Relaxed structures: amorphous Si83Zr17 oxynitride with 81% N

A learned potential made each cell by melting and quenching, and DFT then relaxed it at 0 K.

A cell of the glass, with its volume free (N46O11Si33Zr7), relaxed in r2SCAN+rVV10:
97
Lattice="10.5876 0 0 0 10.5876 0 0 0 10.5876" pbc="T T T"
N 1.051 4.174 0.328
N 0.22 1.388 0.546
Si 2.745 3.746 0.461
Si 4.974 9.243 0.496
N 6.747 9.307 0.526
Si 9.403 0.471 0.861
Si 7.412 2.715 0.851
N 3.955 4.914 0.908
N 5.724 2.767 1.001
O 8.131 4.253 0.996
Si 0.583 2.828 1.346
O 1.813 9.885 1.273
Si 7.25 5.656 1.424
Si 0.471 8.841 1.489
N 2.325 2.503 1.636
N 8.312 1.532 1.651
N 9.455 9.545 1.679
Si 7.876 8.724 1.798
Si 5.034 4.01 1.981
N 8.163 6.968 2.057
N 4.604 9.483 2.142
N 10.157 3.164 2.686
N 6.229 5.055 2.679
N 1.143 8.271 2.924
Si 8.928 2.077 3.154
Si 2.746 2.484 3.28
N 7.205 9.172 3.29
Zr 2.839 9.464 3.293
N 4.17 3.48 3.383
Si 5.708 9.953 3.356
O 6.02 0.955 3.629
N 10.472 5.938 3.551
Si 8.881 6.665 3.652
N 7.692 2.983 3.924
Si 0.177 4.284 3.87
N 2.885 0.979 4.012
N 1.666 3.509 4.08
Si 6.95 4.494 4.149
Si 0.486 7.431 4.218
N 8.764 0.716 4.275
O 3.358 7.826 4.346
N 9.435 8.143 4.4
Si 8.374 9.549 4.522
Si 7.182 1.509 4.624
N 8.119 5.576 4.739
O 4.937 9.628 4.757
Si 4.222 4.014 4.967
N 5.796 4.226 5.432
N 10.356 3.949 5.547
Si 2.732 0.717 5.701
N 1.36 7.188 5.712
Si 1.391 3.299 5.769
Si 2.791 8.176 5.827
N 1.994 9.739 5.772
N 7.534 9.729 6.019
N 3.035 3.965 6.113
Si 9.066 4.943 6.132
N 6.811 1.738 6.264
N 1.478 1.714 6.414
O 4.05 0.722 6.688
Zr 5.331 9.752 6.681
Si 6.481 3.366 6.805
O 9.859 6.148 6.869
Zr 0.439 0.065 7.141
Si 7.711 0.474 7.065
N 4.058 8.141 7.064
N 7.88 4.298 7.204
Si 0.579 7.079 7.192
N 9.22 1.12 7.526
N 10.333 8.381 8.01
N 5.411 3.236 8.104
Zr 3.427 4.017 8.149
O 1.339 4.524 8.273
N 1.922 7.356 8.392
N 6.628 10.522 8.415
Si 3.633 7.372 8.548
N 4.173 5.775 8.803
N 1.534 10.304 8.89
Si 8.969 1.743 9.097
Si 1.098 8.675 9.118
O 9.774 3.232 9.208
Zr 7.811 4.652 9.261
Si 9.609 7.506 9.426
O 8.119 8.131 9.364
Si 0.227 4.532 9.451
N 9.601 5.786 9.484
Zr 5.386 1.829 9.6
Si 7.563 9.675 9.621
N 7.513 2.489 9.716
N 3.263 2.642 9.779
N 8.862 0.178 9.893
N 4.322 7.844 10.193
O 4.337 0.016 10.295
Si 4.763 6.089 10.379
Zr 2.257 0.767 10.491
N 6.445 5.837 10.53
N 0.27 8.125 10.521

A cell of the glass, with its volume free (N50O11Si36Zr7), relaxed in r2SCAN+rVV10:
104
Lattice="10.64 0 0 0 10.64 0 0 0 10.64" pbc="T T T"
O 3.423 4.333 0.318
N 0.868 8.443 0.273
N 10.449 0.699 0.477
N 4.633 0.687 0.605
Si 8.615 6.84 0.554
N 7.97 8.392 0.717
Si 9.583 4.122 1.279
O 5.201 6.015 1.386
Si 3.833 9.95 1.371
N 9.725 5.924 1.496
N 2.834 7.309 1.539
Si 4.36 4.622 1.603
N 0.248 3.145 1.731
N 5.452 3.288 1.937
Si 10.431 1.482 2.014
Si 4.524 1.836 1.951
N 5.014 8.86 2.013
Si 4.411 7.236 2.202
N 2.324 10.06 2.199
O 8.892 1.233 2.424
N 2.884 2.243 2.438
N 8.28 4.141 2.373
Si 8.063 8.579 2.444
Zr 1.213 8.276 2.587
Si 1.492 3.107 2.913
O 3.401 4.884 2.905
N 9.68 8.873 2.853
Si 6.832 3.47 3.009
Si 8.785 5.666 3.035
N 4.549 0.606 3.134
N 7.648 6.958 3.064
N 7.144 9.914 3.191
Si 2.644 0.715 3.268
N 0.789 1.435 3.503
Si 5.41 9.826 3.478
Si 7.957 0.736 3.648
N 4.864 6.823 3.826
N 6.995 2.055 4.031
N 1.304 4.327 4.063
Si 6.461 6.249 4.118
N 6.683 4.619 4.243
Si 2.601 5.508 4.246
N 2.126 7.189 4.26
O 9.628 5.568 4.417
Si 9.821 9.267 4.472
O 0.781 9.407 4.549
O 2.722 0.211 4.818
N 9.154 0.286 4.945
Si 10.487 1.531 5.03
N 4.802 9.261 4.977
N 9.626 2.965 5.137
Si 10.566 4.385 5.12
Si 4.93 7.614 5.357
N 9.282 8.175 5.606
Zr 7.423 3.204 5.736
N 6.536 7.022 5.655
N 3.21 5.258 5.819
Zr 2.264 8.703 5.751
O 3.209 2.54 5.874
Si 2.603 1.089 6.174
Si 7.73 8.017 6.268
N 0.901 1.132 6.357
N 7.15 9.624 6.429
Si 3.899 3.879 6.474
N 5.587 3.702 6.642
Si 8.358 0.11 6.661
N 0.456 4.633 6.705
N 4.075 7.766 6.887
N 7.654 1.582 7.119
N 0.94 7.826 7.167
Si 9.947 8.326 7.234
Zr 5.231 9.76 7.151
N 3.382 0.101 7.259
Zr 1.936 5.935 7.521
N 9.693 10.087 7.567
N 8.403 7.543 7.822
Si 0.283 0.636 7.893
Si 10.572 3.839 8.139
O 8.943 4.336 8.108
N 3.716 4.176 8.243
Si 5.472 4.31 8.229
N 5.777 5.976 8.405
Si 4.564 7.213 8.502
N 10.3 2.091 8.567
Si 6.887 1.663 8.667
N 5.591 0.523 8.758
Si 7.103 7.015 8.818
N 5.887 8.364 9.011
N 1.323 10.483 8.992
N 6.602 3.376 9.145
N 1.151 4.575 9.137
Zr 3.369 0.573 9.337
N 3.078 6.964 9.27
Si 8.046 4.271 9.484
Si 2.639 3.886 9.586
O 2.569 2.27 9.718
N 7.904 0.906 9.879
Si 9.424 1.728 10.02
N 7.88 5.947 9.998
Si 0.623 10.009 10.419
Zr 6.447 10.064 10.383
N 9.036 3.36 10.525
O 3.406 9.317 10.481
Si 2.484 7.824 10.587

A cell of the glass, with its volume free (N46O11Si33Zr7), relaxed in r2SCAN+rVV10:
97
Lattice="10.3616 0 0 0 10.3616 0 0 0 10.3616" pbc="T T T"
Si 0.756 9.695 0.016
N 9.022 6.318 0.147
O 7.33 3.464 0.159
N 9.956 3.562 0.305
Si 3.105 1.084 0.426
N 0.6 8.07 0.559
N 2.311 9.975 0.617
N 10.048 0.529 0.766
N 4.614 4.062 0.825
Si 0.488 2.237 0.894
Si 8.224 0.118 1.043
Si 9.418 7.637 1.121
Zr 5.957 7.203 1.254
N 1.769 5.747 1.453
Si 3.43 5.174 1.635
Zr 2.617 8.052 1.587
N 8.296 8.801 1.591
O 5.825 10.246 1.599
Zr 8.29 4.748 1.729
N 4.167 6.65 1.822
N 3.796 1.56 1.963
Si 4.534 3.067 2.231
N 8.205 1.246 2.337
N 0.938 2.252 2.536
N 7.175 6.134 2.467
O 9.713 6.643 2.483
Si 4.713 0.388 2.704
O 3.818 9.334 2.798
O 5.991 2.757 2.92
Si 0.917 6.177 2.935
N 3.29 4.026 2.955
Zr 10.282 0.433 3.069
N 1.633 7.592 3.437
Si 7.544 2.334 3.454
Si 1.758 3.427 3.524
O 5.839 8.114 3.501
N 8.461 3.789 3.606
N 0.656 4.757 3.766
Zr 7.844 7.67 3.771
O 1.523 10.112 3.946
Si 4.666 8.957 4.221
N 5.102 0.278 4.398
N 8.932 9.433 4.438
Si 9.47 4.749 4.642
Si 1.716 8.704 4.737
N 7.41 1.555 5.024
O 9.962 1.428 5.055
N 9.022 6.349 5.086
N 2.011 2.763 5.151
N 3.426 8.536 5.237
Si 8.615 0.41 5.397
Si 5.848 1.298 5.624
N 5.06 2.81 5.749
O 6.952 7.915 5.729
Si 0.487 2.515 5.946
N 9.982 3.995 6.106
N 0.764 8.679 6.146
Si 3.384 2.996 6.155
Zr 9.113 7.905 6.434
O 6.401 5.348 6.571
O 2.418 6.49 6.557
Si 3.444 7.771 6.693
N 3.769 4.523 6.847
Si 5.407 4.129 6.912
Si 6.446 6.973 6.982
N 8.608 10.298 7.067
N 5.953 0.851 7.371
N 0.666 1.796 7.47
Si 10.182 5.022 7.476
N 4.896 7.407 7.503
N 3.241 2.082 7.654
Si 2.722 5.426 7.792
Si 1.108 8.361 7.774
Si 9.9 0.67 8.029
N 0.187 6.746 7.964
N 7.761 7.27 8.005
N 2.77 8.565 8.09
N 1.366 4.339 8.238
Si 7.437 0.617 8.261
Si 4.799 1.803 8.338
Si 1.822 2.574 8.485
N 5.624 3.374 8.49
N 8.817 4.678 8.512
N 8.684 1.755 8.728
N 0.3 9.654 8.727
Si 3.977 7.667 8.993
Si 7.969 6.099 9.175
N 3.04 6.196 9.306
Si 8.717 3.263 9.508
N 4.525 0.971 9.792
N 6.417 5.813 9.919
N 7.187 10.345 9.862
Si 5.849 4.219 9.981
Zr 0.746 5.722 9.985
N 1.891 2.168 10.159
N 4.831 8.515 10.189
Si 5.549 10.051 10.322

A cell of the glass, with its volume free (N46O11Si34Zr6), relaxed in r2SCAN+rVV10:
97
Lattice="10.4327 0 0 0 10.4327 0 0 0 10.4327" pbc="T T T"
N 8.614 3.833 0.123
Si 8.253 10.178 0.149
N 8.837 1.333 0.199
Si 9.86 4.976 0.222
N 1.633 8.25 0.222
N 5.832 5.268 0.27
N 9.062 6.539 0.373
N 4.105 9.497 0.407
N 2.049 2.028 0.489
Si 0.586 9.644 0.548
N 9.414 9.12 0.741
Si 5.446 0.08 0.828
N 3.791 6.647 0.794
Si 3.128 8.279 1.14
N 0.835 5.086 1.191
N 6.986 9.926 1.278
N 4.171 3.437 1.618
Si 4.787 5.02 1.646
Zr 7.481 5.413 1.634
Si 9.178 7.767 1.673
Zr 9.049 2.518 1.948
N 0.845 0.05 1.995
Si 1.597 1.644 2.095
N 5.308 0.94 2.271
O 7.744 7.362 2.369
N 9.021 4.558 2.581
Si 0.306 4.493 2.75
Si 6.858 0.331 2.817
Si 4.33 2.221 2.822
N 0.527 2.799 2.753
N 2.655 8.535 2.768
N 5.844 5.115 3.046
O 7.726 1.663 3.053
N 10.245 7.925 3.06
Si 1.072 9.203 3.133
N 2.864 1.45 3.228
O 5.119 7.809 3.409
O 0.635 5.475 4.038
Si 3.742 8.321 4.08
O 5.014 2.757 4.184
N 7.269 9.804 4.188
Zr 6.867 7.75 4.321
Si 10.141 6.796 4.435
Si 5.653 4.204 4.549
N 1.223 10.012 4.625
Si 2.758 0.543 4.666
N 4.058 9.798 4.946
N 8.531 6.448 5.001
O 3.082 7.274 5.129
N 7.159 3.829 5.394
Si 7.896 0.058 5.643
O 8.62 1.521 5.603
O 0.482 7.588 5.648
N 4.622 4.971 5.715
Si 8.114 5.16 6
Si 0.452 9.233 5.963
N 2.856 1.487 6.061
N 5.933 8.029 6.268
N 9.148 9.489 6.338
Si 5.14 9.581 6.323
Si 8.132 2.801 6.457
N 6.467 0.258 6.677
N 9.287 4.109 6.722
Zr 3.016 6.103 6.659
Si 2.996 2.866 7.137
N 1.852 4.211 7.055
O 6.842 5.459 7.178
N 1.528 9.607 7.212
Si 5.293 4.624 7.254
Si 2.744 0.351 7.364
Si 6.272 7.156 7.733
N 4.098 9.768 7.711
N 4.58 3.201 7.823
Si 0.261 4.075 7.763
Si 8.764 8.88 7.912
N 7.692 2.286 8.105
N 7.979 7.325 8.102
N 4.771 6.033 8.155
Si 6.832 0.785 8.305
O 2.219 7.268 8.335
N 2.588 1.717 8.447
N 10.166 8.17 8.587
Si 1.313 8.741 8.728
N 0.029 2.658 8.771
N 7.917 9.996 8.894
N 10.372 5.387 8.978
Si 9.305 6.805 9.048
N 5.639 7.992 9.24
Si 4.774 9.457 9.232
Si 8.837 2.532 9.426
Si 1.228 1.593 9.485
N 0.906 10.366 9.526
N 5.555 0.662 9.57
O 3.031 4.509 9.671
Si 4.988 6.495 9.865
Zr 3.863 2.775 9.983
Zr 1.938 6.017 10.128
